Relaxed structures from a DFT study of these cases:
- a Si dangling bond (backed by three Si) with added H near the interface of HfO2/SiO2 on Si(001) (model 2)
- a Si dangling bond (backed by three Si) near the interface of HfO2/SiO2 on Si(001) (model 2)

They can include metastable forms and reference structures, such as a clean host or a free molecule. Learned potentials proposed many of the starting structures, and made any amorphous part.

A periodic cell (H5Hf33O130Si122, charge -1), relaxed in r2SCAN:
290
Lattice="10.8885 0 0 0 10.8885 0 -0.2638 -0.329 39.0348" pbc="T T T"
O 7.942 7.979 0.159
O 2.733 8.053 0.229
O 2.653 2.564 0.325
Si 9.012 9.166 0.545
Si 7.342 1.62 0.633
Si 1.641 6.882 0.587
Si 1.564 1.414 0.731
Si 8.962 3.428 0.716
Si 6.836 6.875 0.666
Si 3.832 9.177 0.728
Si 3.732 3.7 0.784
Si 10.764 8.013 1.723
Si 5.449 2.516 1.846
Si 8.019 5.233 1.898
Si 10.761 2.52 1.952
Si 2.659 10.715 2.029
Si 8.08 10.745 2.027
Si 2.61 5.3 2.056
Si 5.361 8.024 2.066
Si 9.453 6.628 3.196
Si 4.079 1.194 3.306
Si 1.197 3.932 3.337
Si 6.683 3.914 3.31
Si 1.202 9.328 3.252
Si 9.506 1.131 3.378
Si 4.017 6.619 3.388
Si 6.687 9.425 3.393
Si 8.083 2.542 4.64
Si 2.649 2.562 4.633
Si 2.592 7.996 4.641
Si 8.104 7.996 4.623
Si 5.355 5.244 4.724
Si 10.759 5.307 4.677
Si 10.82 10.657 4.724
Si 5.341 10.752 4.759
Si 1.308 1.176 6.018
Si 9.417 3.908 6.018
Si 1.263 6.648 6.031
Si 6.738 6.637 6.02
Si 3.94 9.354 6.031
Si 6.743 1.221 6.061
Si 3.977 3.902 6.066
Si 9.43 9.321 6.068
Si 10.809 2.542 7.362
Si 5.371 2.564 7.416
Si 2.616 5.284 7.398
Si 8.069 5.253 7.388
Si 5.317 7.982 7.361
Si 10.794 7.973 7.423
Si 2.622 10.712 7.422
Si 8.067 10.705 7.413
Si 4.001 1.195 8.748
Si 9.444 1.193 8.747
Si 1.271 3.902 8.746
Si 9.465 6.556 8.737
Si 6.637 9.366 8.716
Si 6.715 3.941 8.793
Si 3.989 6.631 8.775
Si 1.255 9.347 8.784
H 9.2 9.135 8.901
Si 8.266 8.179 9.916
Si 2.672 2.579 10.083
Si 8.132 2.592 10.122
Si 10.785 5.225 10.117
Si 2.638 8.011 10.148
Si 5.326 10.709 10.098
Si 10.756 10.693 10.123
Si 5.392 5.335 10.159
Si 1.272 1.198 11.365
Si 6.758 1.17 11.388
Si 6.842 6.745 11.415
Si 4.033 3.926 11.473
Si 1.22 6.624 11.457
Si 4.014 9.376 11.523
Si 9.464 3.941 11.577
Si 9.424 9.365 11.57
Si 2.584 -0.107 12.774
Si 0.025 2.525 12.818
Si 5.445 2.507 12.759
Si 2.608 5.284 12.788
Si 5.455 8.032 12.841
Si 8.033 5.326 12.902
Si 10.745 7.943 12.889
Si 8.034 10.753 12.862
Si 9.496 1.193 14.132
Si 3.973 1.262 14.102
Si 4.025 6.644 14.079
Si 1.266 9.365 14.116
Si 6.735 3.83 14.233
Si 1.368 3.869 14.24
Si 6.66 9.486 14.327
Si 9.338 6.685 14.37
Si 4.963 4.91 15.314
Si 3.391 3.133 15.43
Si 10.528 4.933 15.399
Si 2.832 8.177 15.366
Si 8.375 2.671 15.544
Si 10.647 10.541 15.455
Si 4.88 10.549 15.552
Si 8.279 8.468 15.697
O 3.877 9.306 15.944
O 9.427 3.856 15.951
O 9.523 9.479 16.049
H 0.405 0.287 16.639
H 5.26 5.258 16.736
O 2.128 7.448 16.651
O 0.42 5.35 16.756
O 5.062 0.408 17.013
O 8.038 1.895 16.952
O 3.797 2.729 17.012
O 7.562 8.323 17.199
Si 1.194 6.491 17.524
Si 4.649 1.698 17.913
O 0.047 7.411 18.206
Si 7.601 1.466 18.445
O 7.575 10.715 18.541
O 6.08 2.072 18.634
O 2.112 5.652 18.579
Si 7.582 9.103 18.618
O 3.897 7.449 19.124
O 3.589 1.503 19.166
O 4.18 9.973 19.448
O 6.341 8.535 19.539
O 8.888 8.597 19.46
O 8.643 2.044 19.562
Si 10.361 7.923 19.605
Si 3.064 6.202 19.739
Si 4.771 8.554 19.914
Si 3.642 0.351 20.262
O 4.161 5.169 20.288
O 0.576 8.802 20.332
O 10.481 3.806 20.6
O 9.992 6.605 20.553
Si 9.649 2.401 20.81
O 6.773 5.818 20.773
O 2.234 -0.104 20.983
O 10.729 1.151 20.998
O 2.027 6.596 20.957
Si 5.416 5.126 21.302
O 4.579 0.714 21.517
O 4.278 8.383 21.474
O 5.584 3.577 21.696
Hf 8.267 6.745 21.658
O 6.995 10.5 21.74
Hf 0.249 5.269 21.826
Hf 1.959 8.538 21.753
Si 1.012 0.565 21.936
O 8.793 2.451 22.201
O 9.127 8.669 22.248
Si 5.703 0.252 22.536
O 6.841 7.985 22.652
Si 7.723 9.385 22.68
O 0.678 10.047 22.727
O 9.18 5.482 22.787
O 5.086 5.772 22.819
O 1.644 1.627 22.931
O 0.575 7.39 23.008
O -0.007 3.781 23.113
O 2.056 5.049 23.152
O 6.098 1.521 23.481
Hf 5.408 3.551 23.632
Hf 4.933 7.738 23.631
O 2.931 8.227 23.565
O 5.411 10.016 23.707
Hf 9.116 3.347 23.932
Hf 1.628 3.225 24.141
Hf 10.373 8.891 24.059
O 8.161 10.086 24.076
O 3.69 2.8 24.324
O 7.203 4.01 24.292
Hf 1.966 6.588 24.491
O 8.957 7.753 25.013
Hf 6.698 0.385 25.237
O -0.119 2.432 25.224
O 3.83 6.548 25.186
O 8.273 1.875 25.28
O 6.159 7.515 25.299
O 0.665 5.251 25.384
O 0.092 10.282 25.443
O 0.666 7.856 25.651
O 5.22 4.348 25.879
O 9.108 4.502 25.932
Hf 9.978 6.36 26.144
O 5.844 1.932 26.177
O 2.06 3.354 26.161
Hf 9.815 0.85 26.296
Hf 3.922 2.689 26.433
Hf 7.181 3.595 26.407
Hf 7.491 8.557 26.483
O 5.727 10.016 26.454
O 8.225 10.485 26.555
Hf 5.174 6.269 26.759
Hf 0.236 3.726 27.038
O 3.312 0.892 27.197
Hf 1.227 9.466 27.172
O 3.102 8.73 27.289
O 6.86 5.233 27.535
O 8.954 7.548 27.512
O 9.733 2.345 27.692
O 0.058 0.068 27.901
O -0.154 5.571 27.89
O 6.24 7.759 27.87
Hf 4.519 10.077 28.145
O 3.821 6.115 28.237
O 7.255 2.796 28.313
O 3.855 3.387 28.34
O 1.119 2.705 28.532
O 0.755 8.07 28.513
O 6.462 10.074 29.102
Hf 2.833 1.725 29.155
Hf 2.73 7.618 29.242
O 2.364 10.233 29.185
Hf 9.927 7.134 29.314
O 4.643 0.837 29.374
Hf 10.483 1.385 29.455
Hf 7.169 4.49 29.53
O 8.61 0.724 29.617
Hf 6.615 1.264 29.563
O 4.42 8.573 29.668
O 8.876 5.445 29.754
Hf 6.372 8.084 29.926
Hf 4.105 4.665 30.002
O 5.9 5.991 29.995
O 8.513 8.385 30.11
O 5.669 3.165 30.264
O 1.428 1.243 30.521
O 2.689 5.959 30.5
O 2.905 3.172 30.824
O 10.49 10.421 30.792
O 10.462 2.845 31.049
O -0.163 6.451 31.016
O 1.866 8.211 31.051
Hf 1.624 10.181 31.184
Hf 8.511 10.288 31.242
O 7.85 3.806 31.375
O 7.031 1.098 31.5
Hf 9.697 4.722 31.578
O 6.745 9.213 31.677
Hf 1.362 2.706 32.033
O 3.378 10.41 32.043
O 4.934 4.696 32.139
Hf 1.561 6.528 32.246
Hf 6.156 2.853 32.324
O 0.809 4.583 32.476
O 5.419 7.386 32.541
O 1.113 0.71 32.913
O 4.734 1.583 32.916
Si 4.76 5.988 33.136
Si 6.18 8.713 33.123
O 8.849 10.332 33.211
Si 4.19 0.121 33.293
O 9.004 5.398 33.279
O 3.201 6.261 33.341
O 0.595 7.614 33.58
O 5.266 9.879 33.765
O 7.407 8.411 34.143
O 6.599 3.338 34.171
Si 1.656 0.907 34.428
O 1.58 2.607 34.367
O 5.633 5.771 34.465
O 3.145 0.334 34.555
Si 8.547 9.526 34.588
Si 9.249 5.156 34.848
O 10.191 3.819 34.981
Si 0.052 7.652 35.089
Si 6.412 4.553 35.199
O 9.919 8.907 35.208
Si 0.8 3.568 35.52
O 10.052 6.369 35.512
O 0.744 0.39 35.638
O 1.633 4.905 35.737
O 7.886 4.999 35.689
O 7.89 10.383 35.809
O 1.348 7.547 36.092
O 5.486 4.255 36.482
Si 1.937 6.167 36.74
O 0.727 2.661 36.851
O 3.555 6.174 36.908
Si 0.217 1.123 37.002
O 9.506 1.078 37.07
Si 8.336 -0.03 37.292
Si 4.682 5.175 37.543
O 7.106 0.671 38.102
O 1.147 5.872 38.136
O 8.985 9.637 38.157
O 0.84 0.446 38.316
H 9.071 3.48 38.36
O 3.918 4.098 38.445
O 5.759 6.045 38.372
H 4.194 9.443 38.552

A periodic cell (H5Hf33O130Si122, charge -1), relaxed in r2SCAN:
290
Lattice="10.8885 0 0 0 10.8885 0 -0.2638 -0.329 39.0348" pbc="T T T"
O 7.945 7.985 0.169
O 2.746 8.068 0.207
O 2.662 2.579 0.336
Si 9.016 9.173 0.547
Si 7.348 1.638 0.627
Si 1.662 6.894 0.586
Si 1.574 1.428 0.741
Si 8.969 3.44 0.71
Si 6.838 6.88 0.674
Si 3.843 9.186 0.725
Si 3.744 3.713 0.798
Si 10.781 8.022 1.713
Si 5.467 2.538 1.86
Si 8.021 5.231 1.901
Si 10.767 2.536 1.954
Si 2.674 10.725 2.03
Si 8.085 10.763 2.021
Si 2.632 5.323 2.071
Si 5.355 8.026 2.07
Si 9.467 6.632 3.168
Si 1.213 9.338 3.248
Si 4.093 1.207 3.31
Si 1.212 3.945 3.338
Si 6.677 3.944 3.343
Si 9.514 1.143 3.376
Si 4.048 6.616 3.427
Si 6.694 9.433 3.372
Si 8.083 2.544 4.638
Si 2.68 2.594 4.638
Si 2.592 7.999 4.641
Si 8.141 8.021 4.564
Si 10.751 5.307 4.672
Si 10.842 10.68 4.721
Si 5.465 5.349 4.805
Si 5.34 10.742 4.758
Si 1.328 1.205 6.009
Si 9.425 3.892 6.024
Si 4.022 3.95 6.042
Si 1.258 6.642 6.028
Si 9.44 9.335 6.034
Si 3.914 9.367 6.041
Si 6.732 1.222 6.057
Si 6.918 6.827 6.203
H 7.832 7.801 7.229
Si 10.82 2.538 7.353
Si 5.359 2.567 7.409
Si 8.098 5.214 7.416
Si 2.614 5.277 7.389
Si 5.263 8.01 7.389
Si 10.791 7.977 7.399
Si 2.61 10.734 7.416
Si 8.067 10.71 7.384
Si 4.008 1.185 8.748
Si 9.437 1.195 8.73
Si 1.26 3.908 8.742
Si 9.423 6.616 8.746
Si 6.698 9.319 8.713
Si 6.72 3.913 8.792
Si 3.948 6.642 8.777
Si 1.25 9.346 8.767
Si 2.651 2.559 10.076
Si 8.125 2.576 10.133
Si 5.341 5.291 10.13
Si 10.778 5.261 10.107
Si 8.059 7.974 10.093
Si 5.363 10.697 10.084
Si 10.74 10.685 10.104
Si 2.614 8.01 10.162
Si 1.253 1.183 11.365
Si 6.747 1.168 11.399
Si 4.003 3.899 11.48
Si 1.215 6.619 11.471
Si 6.722 6.642 11.498
Si 9.377 9.325 11.505
Si 4.011 9.384 11.505
Si 9.468 3.943 11.558
Si 0.01 2.518 12.812
Si 5.431 2.499 12.766
Si 2.597 5.273 12.795
Si 8.024 10.735 12.843
Si 2.575 10.773 12.769
Si 8.038 5.292 12.927
Si 10.724 7.942 12.867
Si 5.41 8.038 12.868
Si 9.482 1.177 14.12
Si 3.955 1.258 14.103
Si 4 6.628 14.099
Si 1.245 9.359 14.104
Si 6.713 3.814 14.248
Si 1.357 3.855 14.239
Si 6.654 9.481 14.331
Si 9.33 6.688 14.37
Si 4.949 4.902 15.333
Si 3.376 3.125 15.438
Si 10.523 4.927 15.393
Si 2.802 8.172 15.367
Si 8.365 2.655 15.541
Si 10.635 10.534 15.451
Si 4.864 10.545 15.551
Si 8.268 8.461 15.704
O 9.414 3.849 15.928
O 3.856 9.302 15.928
O 9.513 9.472 16.049
H 0.396 0.283 16.632
O 2.095 7.457 16.657
H 5.246 5.247 16.755
O 0.414 5.338 16.752
O 5.046 0.397 17.014
O 8.037 1.886 16.953
O 3.783 2.718 17.017
O 7.553 8.315 17.204
Si 1.178 6.481 17.53
Si 4.639 1.688 17.918
O 0.023 7.383 18.218
Si 7.594 1.458 18.448
O 7.56 10.708 18.54
O 6.073 2.066 18.628
O 2.11 5.645 18.574
Si 7.573 9.096 18.625
O 3.88 7.452 19.123
O 3.583 1.497 19.174
O 6.332 8.522 19.541
O 8.884 8.602 19.46
O 4.181 9.973 19.453
O 8.636 2.034 19.565
Si 10.347 7.912 19.616
Si 3.057 6.198 19.739
Si 4.762 8.549 19.918
Si 3.636 0.345 20.27
O 4.161 5.174 20.287
O 0.57 8.79 20.332
O 10.469 3.805 20.598
O 9.973 6.599 20.569
Si 9.641 2.398 20.814
O 6.773 5.806 20.787
O 2.225 -0.113 20.984
O 10.724 1.15 21.006
O 2.016 6.584 20.955
Si 5.41 5.122 21.311
O 4.57 0.709 21.526
O 4.268 8.375 21.477
O 5.568 3.572 21.701
Hf 8.261 6.728 21.689
O 6.984 10.488 21.74
Hf 0.245 5.259 21.833
Hf 1.95 8.528 21.757
Si 1.007 0.558 21.941
O 8.781 2.45 22.203
O 9.119 8.658 22.251
Si 5.697 0.243 22.541
O 6.835 7.978 22.663
Si 7.718 9.378 22.683
O 0.669 10.038 22.727
O 9.185 5.466 22.811
O 5.08 5.77 22.825
O 1.646 1.613 22.939
O 0.569 7.382 23.01
O -0.004 3.756 23.104
O 2.05 5.042 23.155
O 6.097 1.512 23.483
Hf 5.406 3.539 23.639
Hf 4.926 7.733 23.641
O 2.923 8.22 23.567
O 5.405 10.008 23.712
Hf 9.116 3.343 23.936
Hf 1.627 3.216 24.145
Hf 10.367 8.886 24.066
O 8.161 10.085 24.073
O 3.686 2.79 24.328
O 7.201 4.004 24.292
Hf 1.96 6.582 24.496
O 8.95 7.748 25.016
Hf 6.699 0.38 25.241
O -0.118 2.427 25.228
O 3.824 6.545 25.192
O 8.273 1.87 25.284
O 6.154 7.511 25.307
O 0.655 5.243 25.38
O 0.09 10.277 25.446
O 0.66 7.849 25.653
O 5.217 4.344 25.88
O 9.104 4.496 25.936
Hf 9.972 6.354 26.148
O 5.841 1.929 26.174
O 2.06 3.356 26.164
Hf 9.814 0.846 26.301
Hf 3.919 2.684 26.439
Hf 7.178 3.592 26.409
Hf 7.485 8.552 26.493
O 5.726 10.013 26.459
O 8.225 10.478 26.556
Hf 5.17 6.263 26.765
Hf 0.236 3.722 27.043
O 3.311 0.887 27.201
Hf 1.226 9.462 27.178
O 3.101 8.725 27.293
O 6.856 5.229 27.537
O 8.951 7.542 27.516
O 9.732 2.341 27.696
O 0.057 0.064 27.904
O -0.153 5.567 27.89
O 6.234 7.754 27.877
O 3.818 6.109 28.241
Hf 4.518 10.07 28.152
O 7.252 2.791 28.313
O 3.856 3.381 28.345
O 1.119 2.699 28.535
O 0.752 8.066 28.516
O 6.461 10.068 29.106
Hf 2.832 1.719 29.162
Hf 2.728 7.612 29.247
O 2.363 10.23 29.189
Hf 9.924 7.131 29.319
O 4.643 0.832 29.377
Hf 10.483 1.38 29.461
Hf 7.169 4.484 29.533
O 8.609 0.719 29.617
Hf 6.615 1.26 29.567
O 4.417 8.567 29.674
O 8.877 5.439 29.755
Hf 6.368 8.078 29.938
Hf 4.104 4.659 30.009
O 5.9 5.985 29.998
O 8.51 8.379 30.115
O 5.67 3.159 30.268
O 1.427 1.238 30.528
O 2.688 5.954 30.503
O 2.906 3.165 30.829
O 10.49 10.418 30.792
O -0.161 6.447 31.017
O 10.462 2.839 31.054
O 1.865 8.208 31.053
Hf 1.623 10.177 31.192
Hf 8.511 10.286 31.246
O 7.851 3.803 31.377
O 7.035 1.095 31.503
Hf 9.699 4.719 31.581
O 6.745 9.215 31.681
Hf 1.361 2.701 32.04
O 3.379 10.409 32.043
O 4.934 4.691 32.142
Hf 6.158 2.849 32.33
Hf 1.562 6.524 32.251
O 0.811 4.58 32.477
O 5.43 7.38 32.536
O 1.112 0.703 32.919
O 4.741 1.575 32.92
Si 4.766 5.985 33.137
Si 6.184 8.709 33.128
O 8.854 10.33 33.212
Si 4.191 0.116 33.296
O 9.007 5.396 33.28
O 3.207 6.265 33.338
O 0.596 7.612 33.581
O 5.263 9.87 33.769
O 7.413 8.411 34.146
O 6.601 3.336 34.175
Si 1.658 0.904 34.435
O 1.582 2.605 34.367
O 5.638 5.77 34.466
O 3.147 0.33 34.557
Si 8.553 9.527 34.592
Si 9.253 5.156 34.85
O 10.197 3.82 34.981
Si 0.057 7.651 35.092
Si 6.415 4.552 35.205
O 9.925 8.908 35.209
Si 0.806 3.57 35.522
O 10.054 6.371 35.513
O 0.75 0.391 35.647
O 1.639 4.908 35.734
O 7.89 4.997 35.69
O 7.896 10.389 35.807
O 1.354 7.546 36.092
O 5.491 4.255 36.487
Si 1.948 6.167 36.742
O 0.734 2.665 36.852
O 3.567 6.174 36.901
Si 0.223 1.127 37.011
O 9.512 1.082 37.072
Si 8.339 -0.024 37.294
Si 4.691 5.18 37.549
O 7.109 0.68 38.097
O 1.164 5.872 38.138
O 8.985 9.639 38.155
O 0.848 0.457 38.326
H 9.087 3.499 38.359
O 5.769 6.054 38.37
O 3.926 4.111 38.455
H 4.214 9.458 38.556

A periodic cell (H5Hf33O130Si122, net moment 1 μB), relaxed in r2SCAN:
290
Lattice="10.8885 0 0 0 10.8885 0 -0.2638 -0.329 39.0348" pbc="T T T"
O 7.932 8.002 0.177
O 2.726 8.073 0.234
O 2.651 2.583 0.332
Si 9.009 9.186 0.541
Si 7.342 1.637 0.617
Si 1.638 6.896 0.572
Si 1.561 1.431 0.72
Si 8.961 3.45 0.7
Si 6.826 6.891 0.661
Si 3.833 9.193 0.714
Si 3.732 3.719 0.778
Si 10.76 8.026 1.712
Si 5.45 2.527 1.832
Si 10.757 2.541 1.941
Si 8.017 5.251 1.889
Si 2.604 5.319 2.05
Si 2.664 10.733 2.015
Si 8.08 10.771 2.025
Si 5.352 8.039 2.065
Si 9.445 6.65 3.19
Si 1.209 9.342 3.23
Si 4.08 1.21 3.295
Si 6.683 3.922 3.293
Si 1.192 3.95 3.327
Si 9.509 1.156 3.374
Si 4.008 6.633 3.387
Si 6.685 9.443 3.381
Si 2.65 2.581 4.618
Si 8.089 2.572 4.639
Si 2.579 8.01 4.639
Si 8.094 8.017 4.623
Si 5.356 5.249 4.704
Si 10.747 5.322 4.667
Si 10.839 10.678 4.7
Si 5.335 10.762 4.75
Si 1.308 1.203 6.002
Si 6.72 1.26 6.039
Si 9.407 3.946 6.032
Si 1.239 6.662 6.029
Si 6.714 6.653 6.004
Si 3.919 9.377 6.026
Si 9.434 9.366 6.041
Si 3.969 3.924 6.051
Si 10.816 2.569 7.346
Si 5.28 7.98 7.337
Si 5.361 2.589 7.41
Si 2.605 5.299 7.388
Si 8.06 5.311 7.403
Si 10.781 8.002 7.416
Si 2.613 10.741 7.411
Si 8.091 10.792 7.362
H 7.809 8.261 7.8
Si 6.817 9.241 8.623
Si 4.035 1.172 8.736
Si 9.46 1.226 8.741
Si 1.285 3.902 8.74
Si 6.726 3.949 8.782
Si 3.97 6.642 8.771
Si 9.444 6.623 8.784
Si 1.261 9.36 8.77
Si 2.678 2.549 10.077
Si 8.136 2.602 10.123
Si 10.801 5.241 10.11
Si 5.351 5.297 10.139
Si 2.63 8.014 10.149
Si 5.39 10.676 10.07
Si 10.754 10.697 10.106
Si 8.104 7.957 10.183
Si 1.27 1.188 11.364
Si 6.77 1.164 11.377
Si 4.016 3.899 11.482
Si 1.23 6.622 11.463
Si 6.72 6.633 11.531
Si 4.035 9.373 11.496
Si 9.41 9.351 11.538
Si 9.478 3.945 11.566
Si 0.025 2.52 12.813
Si 5.443 2.488 12.758
Si 2.607 5.275 12.796
Si 2.598 10.775 12.757
Si 8.056 5.289 12.944
Si 10.751 7.941 12.878
Si 5.417 8.041 12.89
Si 8.039 10.754 12.855
Si 9.503 1.187 14.13
Si 3.972 1.25 14.099
Si 4.005 6.623 14.113
Si 1.278 9.361 14.101
Si 6.731 3.8 14.245
Si 1.372 3.853 14.236
Si 6.672 9.49 14.336
Si 9.348 6.692 14.378
Si 4.967 4.891 15.327
Si 3.39 3.118 15.435
Si 10.543 4.929 15.397
Si 2.814 8.171 15.388
Si 10.664 10.539 15.448
Si 8.383 2.658 15.556
Si 4.881 10.546 15.56
Si 8.288 8.469 15.711
O 9.426 3.861 15.928
O 3.883 9.294 15.925
O 9.544 9.472 16.03
H 0.43 0.286 16.626
H 5.273 5.233 16.746
O 0.461 5.335 16.733
O 2.082 7.482 16.668
O 5.052 0.408 17.008
O 8.049 1.887 16.954
O 3.788 2.715 17.007
O 7.565 8.328 17.195
Si 1.188 6.482 17.547
Si 4.644 1.693 17.927
O 0.009 7.349 18.226
Si 7.602 1.463 18.457
O 7.556 10.715 18.526
O 6.081 2.078 18.617
O 2.137 5.646 18.567
Si 7.58 9.103 18.629
O 3.883 7.464 19.114
O 3.588 1.503 19.171
O 8.904 8.626 19.438
O 4.198 9.986 19.443
O 6.337 8.522 19.528
O 8.646 2.037 19.562
Si 10.346 7.905 19.626
Si 3.074 6.206 19.742
Si 4.767 8.558 19.914
Si 3.639 0.347 20.271
O 4.187 5.187 20.277
O 0.584 8.78 20.316
O 10.467 3.818 20.588
O 9.96 6.603 20.585
Si 9.648 2.41 20.82
O 6.795 5.805 20.799
O 2.226 -0.111 20.971
O 10.732 1.163 21.009
O 2.025 6.58 20.95
Si 5.424 5.127 21.316
O 4.573 0.713 21.525
O 4.271 8.384 21.468
O 5.571 3.575 21.701
Hf 8.269 6.714 21.734
O 6.982 10.483 21.727
Hf 0.256 5.255 21.844
Hf 1.953 8.527 21.759
Si 1.013 0.559 21.94
O 8.777 2.461 22.198
O 9.122 8.655 22.239
Si 5.701 0.242 22.538
O 6.84 7.981 22.671
Si 7.725 9.382 22.674
O 0.671 10.035 22.715
O 9.21 5.454 22.847
O 5.088 5.778 22.824
O 1.665 1.6 22.942
O 0.574 7.382 23.004
O 0.011 3.726 23.081
O 2.051 5.042 23.153
O 6.108 1.511 23.475
Hf 5.415 3.529 23.64
Hf 4.931 7.734 23.647
O 2.928 8.219 23.564
O 5.413 10.009 23.71
Hf 9.129 3.346 23.938
Hf 1.637 3.21 24.142
Hf 10.368 8.892 24.067
O 8.18 10.099 24.054
O 3.693 2.786 24.325
O 7.209 4.003 24.289
Hf 1.961 6.583 24.498
O 8.95 7.752 25.009
Hf 6.708 0.38 25.236
O -0.111 2.429 25.226
O 3.825 6.545 25.192
O 8.279 1.871 25.28
O 6.156 7.508 25.309
O 0.649 5.242 25.368
O 0.099 10.28 25.442
O 0.66 7.85 25.649
O 5.221 4.342 25.875
O 9.106 4.493 25.936
Hf 9.97 6.354 26.141
O 5.845 1.928 26.163
O 2.067 3.364 26.16
Hf 9.819 0.846 26.296
Hf 3.923 2.682 26.436
Hf 7.182 3.59 26.408
Hf 7.482 8.55 26.497
O 5.733 10.013 26.457
O 8.232 10.473 26.545
Hf 5.169 6.258 26.765
Hf 0.239 3.724 27.038
O 3.312 0.885 27.197
Hf 1.23 9.463 27.178
O 3.104 8.721 27.292
O 6.857 5.227 27.538
O 8.948 7.538 27.513
O 9.733 2.342 27.691
O 0.056 0.063 27.902
O -0.149 5.571 27.883
O 6.229 7.752 27.878
Hf 4.522 10.066 28.147
O 3.818 6.104 28.244
O 7.25 2.788 28.312
O 3.86 3.378 28.343
O 1.121 2.698 28.529
O 0.753 8.065 28.514
O 6.465 10.065 29.105
Hf 2.833 1.718 29.155
Hf 2.729 7.611 29.245
O 2.36 10.225 29.183
Hf 9.926 7.127 29.313
O 4.642 0.826 29.375
Hf 10.481 1.382 29.453
Hf 7.169 4.482 29.531
O 8.608 0.719 29.617
Hf 6.612 1.258 29.565
O 8.88 5.432 29.75
O 4.417 8.567 29.675
Hf 6.367 8.074 29.935
Hf 4.104 4.659 30.005
O 5.9 5.983 29.999
O 8.51 8.375 30.111
O 5.668 3.158 30.27
O 1.425 1.238 30.52
O 2.69 5.953 30.507
O 2.903 3.165 30.824
O 10.488 10.414 30.792
O 10.462 2.845 31.045
O -0.165 6.445 31.017
O 1.863 8.206 31.052
Hf 1.62 10.176 31.181
Hf 8.509 10.28 31.235
O 7.847 3.804 31.381
O 7.028 1.093 31.502
Hf 9.695 4.718 31.579
O 6.743 9.208 31.682
Hf 1.36 2.702 32.029
O 3.372 10.41 32.045
O 4.929 4.69 32.145
Hf 1.559 6.522 32.245
Hf 6.155 2.845 32.326
O 0.806 4.578 32.483
O 5.417 7.379 32.544
O 1.106 0.71 32.914
O 4.733 1.578 32.927
Si 4.754 5.983 33.138
Si 6.174 8.709 33.126
O 8.85 10.328 33.209
Si 4.185 0.117 33.296
O 9.004 5.398 33.283
O 3.196 6.258 33.349
O 0.588 7.614 33.579
O 5.258 9.872 33.77
O 6.6 3.332 34.178
O 7.401 8.411 34.151
Si 1.652 0.904 34.425
O 1.58 2.604 34.373
O 5.624 5.767 34.473
O 3.138 0.326 34.559
Si 8.545 9.524 34.581
Si 9.248 5.157 34.849
O 10.19 3.819 34.991
Si 0.046 7.653 35.084
Si 6.414 4.552 35.196
O 9.911 8.906 35.216
Si 0.801 3.568 35.515
O 10.055 6.368 35.519
O 0.736 0.393 35.639
O 1.638 4.904 35.738
O 7.886 5.002 35.694
O 7.891 10.391 35.805
O 1.343 7.554 36.091
O 5.494 4.26 36.492
Si 1.936 6.173 36.725
O 0.73 2.668 36.856
O 3.553 6.187 36.909
Si 0.215 1.132 36.995
O 9.503 1.093 37.084
Si 8.335 -0.018 37.28
Si 4.684 5.189 37.531
O 7.104 0.678 38.099
O 1.151 5.881 38.132
O 8.981 9.652 38.16
O 0.835 0.456 38.318
H 9.076 3.509 38.35
O 5.751 6.065 38.373
O 3.922 4.121 38.451
H 4.204 9.45 38.539
